Relaxed surfaces of HfZr4N5 (I4/m)

Miller indices refer to the conventional cell with roughly a = 7.3 Å, c = 4.6 Å. A slab's termination, or an adsorbate's site, needn't be the most stable one. Unless it was free, the lattice is the bulk crystal's, which may come from another functional.

A (001) slab (4 Hf, 20 N and 16 Zr atoms), relaxed in r2SCAN:
40
Lattice="7.2373 0 0 0 7.2373 0 0 0 21.8534" pbc="T T F"
N 0 0 7.511
N 2.901 1.483 7.459
N 5.754 2.901 7.459
N 1.483 4.336 7.459
N 4.336 5.754 7.459
Zr 5.061 0.728 7.607
Zr 0.728 2.176 7.607
Hf 3.619 3.619 7.641
Zr 6.51 5.061 7.607
Zr 2.176 6.51 7.607
N 5.116 0.725 9.718
N 0.725 2.121 9.718
N 3.619 3.619 9.734
N 6.513 5.116 9.718
N 2.121 6.513 9.718
Hf 0 0 9.83
Zr 2.911 1.43 9.842
Zr 5.807 2.911 9.842
Zr 1.43 4.326 9.842
Zr 4.326 5.807 9.842
Zr 5.049 0.708 12.011
Zr 0.708 2.188 12.011
Hf 3.619 3.619 12.023
Zr 6.53 5.049 12.011
Zr 2.188 6.53 12.011
N 0 0 12.119
N 2.894 1.497 12.135
N 5.74 2.894 12.135
N 1.497 4.343 12.135
N 4.343 5.74 12.135
Hf 0 0 14.212
Zr 2.891 1.443 14.246
Zr 5.794 2.891 14.246
Zr 1.443 4.346 14.246
Zr 4.346 5.794 14.246
N 3.619 3.619 14.342
N 5.102 0.717 14.394
N 0.717 2.135 14.394
N 6.52 5.102 14.394
N 2.135 6.52 14.394

A (001) slab with F added as an adsorbate (1 F, 4 Hf, 20 N and 16 Zr atoms), relaxed in r2SCAN with the first 20 atoms held:
41
Lattice="7.2373 0 0 0 7.2373 0 0 0 21.8534" pbc="T T F"
N 2.901 1.483 6.209
N 5.754 2.901 6.209
N 1.483 4.336 6.209
N 4.336 5.754 6.209
N 0 0 6.261
Zr 5.061 0.728 6.357
Zr 0.728 2.176 6.357
Hf 3.619 3.619 6.391
Zr 6.51 5.061 6.357
Zr 2.176 6.51 6.357
N 5.116 0.725 8.468
N 0.725 2.121 8.468
N 3.619 3.619 8.484
N 6.513 5.116 8.468
N 2.121 6.513 8.468
Hf 0 0 8.58
Zr 2.911 1.43 8.592
Zr 5.807 2.911 8.592
Zr 1.43 4.326 8.592
Zr 4.326 5.807 8.592
Zr 5.078 0.702 10.77
Zr 0.701 2.159 10.77
Hf 3.618 3.619 10.778
Zr 6.535 5.079 10.771
Zr 2.158 6.536 10.77
N -0.001 0 10.89
N 2.902 1.483 10.89
N 5.754 2.904 10.89
N 1.482 4.335 10.89
N 4.333 5.755 10.89
Zr 2.895 1.452 12.998
Zr 5.785 2.894 12.998
Zr 1.453 4.342 12.998
Zr 4.342 5.784 12.998
N 5.084 0.714 13.096
N 0.715 2.153 13.096
N 3.619 3.618 13.1
N 6.523 5.084 13.096
N 2.153 6.523 13.095
Hf 0 0 13.257
F 0 0 15.203

A (001) slab with F added as an adsorbate (1 F, 4 Hf, 20 N and 16 Zr atoms), relaxed in r2SCAN with the first 20 atoms held:
41
Lattice="7.2373 0 0 0 7.2373 0 0 0 21.8534" pbc="T T F"
N 2.901 1.483 6.209
N 5.754 2.901 6.209
N 1.483 4.336 6.209
N 4.336 5.754 6.209
N 0 0 6.261
Zr 5.061 0.728 6.357
Zr 0.728 2.176 6.357
Hf 3.619 3.619 6.391
Zr 6.51 5.061 6.357
Zr 2.176 6.51 6.357
N 5.116 0.725 8.468
N 0.725 2.121 8.468
N 3.619 3.619 8.484
N 6.513 5.116 8.468
N 2.121 6.513 8.468
Hf 0 0 8.58
Zr 2.911 1.43 8.592
Zr 5.807 2.911 8.592
Zr 1.43 4.326 8.592
Zr 4.326 5.807 8.592
Zr 5.032 0.722 10.758
Zr 0.733 2.178 10.767
Hf 3.605 3.591 10.782
Zr 6.528 5.048 10.775
Zr 2.196 6.55 10.759
N 7.231 0.007 10.877
N 2.897 1.488 10.934
N 5.746 2.885 10.891
N 1.503 4.352 10.889
N 4.335 5.743 10.895
Zr 5.8 2.907 12.997
Zr 1.433 4.346 12.996
Zr 4.352 5.785 12.999
Hf 7.236 7.234 12.965
N 5.11 0.717 13.082
N 0.706 2.131 13.1
N 3.616 3.629 13.051
N 2.143 6.519 13.086
N 6.519 5.108 13.162
Zr 2.892 1.453 13.279
F 2.949 1.483 15.238

A (310) slab (4 Hf, 20 N and 16 Zr atoms), relaxed in r2SCAN:
40
Lattice="4.5689 0 0 2.2845 11.4431 0 0 0 21.9496" pbc="T T F"
N 2.284 6.875 7.446
N 4.569 0.045 7.501
N 2.284 2.293 7.535
N 4.569 4.537 7.504
Zr 4.569 6.864 7.635
Zr 2.284 9.13 7.647
N 4.569 9.16 7.562
Zr 2.284 0.009 7.654
Hf 4.569 2.3 7.658
Zr 2.285 4.608 7.681
N 4.569 2.323 9.712
N 2.284 4.557 9.846
Zr 2.284 6.863 9.819
N 4.569 6.912 9.797
N 2.284 9.169 9.782
N 4.569 11.378 9.754
Zr 4.569 0.017 9.875
Zr 2.284 2.262 9.909
Zr 4.569 4.611 9.87
Hf 4.569 9.141 9.889
Zr 2.285 0.027 12.041
Zr 4.569 2.272 12.075
Hf 2.284 4.591 12.06
Zr 4.569 6.869 12.131
Zr 2.285 9.12 12.08
N 4.569 9.174 12.104
N 2.285 2.354 12.196
N 4.569 4.563 12.168
N 2.284 6.82 12.153
N 2.285 11.409 12.237
Zr 2.285 2.279 14.295
Zr 4.569 4.601 14.303
Zr 2.285 6.867 14.314
Zr 4.568 9.124 14.269
Hf 2.285 11.432 14.291
N 4.569 2.244 14.449
N 2.284 4.572 14.388
N 2.285 9.195 14.445
N 4.569 11.438 14.415
N 4.569 6.857 14.503

A (310) slab with F added as an adsorbate (1 F, 8 Hf, 40 N and 32 Zr atoms), relaxed in r2SCAN with the first 40 atoms held:
81
Lattice="9.1378 0 0 2.2845 11.4431 0 0 0 21.9496" pbc="T T F"
N 2.284 6.875 6.196
N 6.853 6.875 6.196
N 4.569 0.045 6.251
N 9.138 0.045 6.251
N 2.284 2.293 6.285
N 6.853 2.293 6.285
N 4.569 4.537 6.254
N 9.138 4.537 6.254
N 4.569 9.16 6.312
N 9.138 9.16 6.312
Zr 2.284 0.009 6.404
Zr 6.853 0.009 6.404
Hf 4.569 2.3 6.408
Hf 9.137 2.3 6.408
Zr 2.285 4.608 6.431
Zr 6.854 4.608 6.431
Zr 4.569 6.864 6.385
Zr 9.138 6.864 6.385
Zr 2.284 9.13 6.397
Zr 6.853 9.13 6.397
N 4.569 2.323 8.462
N 9.138 2.323 8.462
N 4.569 6.912 8.547
N 9.138 6.912 8.547
N 2.284 9.169 8.532
N 6.853 9.169 8.532
N 4.569 11.378 8.504
N 9.137 11.378 8.504
Zr 4.569 0.017 8.625
Zr 9.138 0.017 8.625
N 2.284 4.557 8.596
Zr 4.569 4.611 8.62
N 6.853 4.557 8.596
Zr 9.137 4.611 8.62
Zr 2.284 6.863 8.569
Zr 6.853 6.863 8.569
Hf 4.569 9.141 8.639
Hf 9.138 9.141 8.639
Zr 2.284 2.262 8.659
Zr 6.853 2.262 8.659
Zr 2.253 0.017 10.806
Zr 6.885 0.02 10.805
Zr 9.137 2.245 10.832
Zr 4.57 2.272 10.821
Hf 2.279 4.592 10.804
Hf 6.858 4.596 10.811
Zr 6.853 9.124 10.827
Zr 2.285 9.169 10.824
N 2.282 2.349 10.945
N 6.855 2.349 10.941
N 4.567 4.565 10.911
N 9.139 4.553 10.916
N 2.284 6.838 10.919
N 6.852 6.819 10.895
Zr 4.57 6.87 10.878
Zr 9.135 6.869 10.875
N 4.565 9.173 10.859
N 9.144 9.175 10.858
N 2.284 11.419 11.005
N 6.853 11.416 10.975
Zr 2.29 2.28 13.044
Zr 6.847 2.281 13.045
Zr 4.571 4.604 13.047
Zr 9.137 4.61 13.046
Zr 4.579 9.127 13.02
Zr 9.127 9.126 13.019
Hf 6.852 11.432 13.032
N 2.298 0 13.133
N 6.839 0.002 13.134
N 9.136 2.26 13.149
N 2.284 4.575 13.129
N 6.855 4.575 13.134
Zr 2.284 6.869 13.064
Zr 6.854 6.876 13.06
N 2.285 9.167 13.132
N 4.569 2.246 13.194
N 6.853 9.2 13.198
N 4.565 6.86 13.25
N 9.141 6.863 13.254
Hf 2.283 11.432 13.306
F 2.284 11.422 15.26

A (310) slab with F added as an adsorbate (1 F, 8 Hf, 40 N and 32 Zr atoms), relaxed in r2SCAN with the first 40 atoms held:
81
Lattice="9.1378 0 0 2.2845 11.4431 0 0 0 21.9496" pbc="T T F"
N 2.284 6.875 6.196
N 6.853 6.875 6.196
N 4.569 0.045 6.251
N 9.138 0.045 6.251
N 2.284 2.293 6.285
N 6.853 2.293 6.285
N 4.569 4.537 6.254
N 9.138 4.537 6.254
N 4.569 9.16 6.312
N 9.138 9.16 6.312
Zr 2.284 0.009 6.404
Zr 6.853 0.009 6.404
Hf 4.569 2.3 6.408
Hf 9.137 2.3 6.408
Zr 2.285 4.608 6.431
Zr 6.854 4.608 6.431
Zr 4.569 6.864 6.385
Zr 9.138 6.864 6.385
Zr 2.284 9.13 6.397
Zr 6.853 9.13 6.397
N 4.569 2.323 8.462
N 9.138 2.323 8.462
N 4.569 6.912 8.547
N 9.138 6.912 8.547
N 2.284 9.169 8.532
N 6.853 9.169 8.532
N 4.569 11.378 8.504
N 9.137 11.378 8.504
Zr 4.569 0.017 8.625
Zr 9.138 0.017 8.625
N 2.284 4.557 8.596
Zr 4.569 4.611 8.62
N 6.853 4.557 8.596
Zr 9.137 4.611 8.62
Zr 2.284 6.863 8.569
Zr 6.853 6.863 8.569
Hf 4.569 9.141 8.639
Hf 9.138 9.141 8.639
Zr 2.284 2.262 8.659
Zr 6.853 2.262 8.659
Zr 2.287 0.025 10.797
Zr 6.852 0.026 10.795
Zr 4.569 2.298 10.819
Zr 9.137 2.284 10.82
Hf 2.318 4.595 10.816
Hf 6.819 4.594 10.816
Zr 4.567 6.853 10.836
Zr 2.282 9.123 10.832
Zr 6.856 9.124 10.827
N 9.138 9.179 10.843
N 2.286 2.357 10.937
N 6.851 2.357 10.938
N 9.138 4.569 10.927
N 2.291 6.816 10.908
N 6.845 6.817 10.912
Zr 9.138 6.871 10.876
N 4.57 9.161 10.859
N 4.569 4.571 10.969
N 2.282 11.417 10.966
N 6.854 11.424 10.973
Zr 2.28 2.276 13.04
Zr 6.856 2.281 13.042
Zr 4.568 9.149 13.011
Zr 9.138 9.128 13.015
Hf 6.855 11.432 13.029
Hf 11.419 11.434 13.028
N 2.283 4.58 13.092
N 6.854 4.579 13.093
Zr 9.139 4.603 13.051
Zr 2.265 6.888 13.06
Zr 6.873 6.886 13.061
N 2.286 0.002 13.172
N 6.852 0.003 13.165
N 4.57 2.24 13.15
N 9.137 2.253 13.195
N 4.568 6.876 13.171
N 2.289 9.201 13.196
N 6.848 9.196 13.193
Zr 4.568 4.6 13.318
N 9.137 6.857 13.26
F 4.567 4.539 15.29
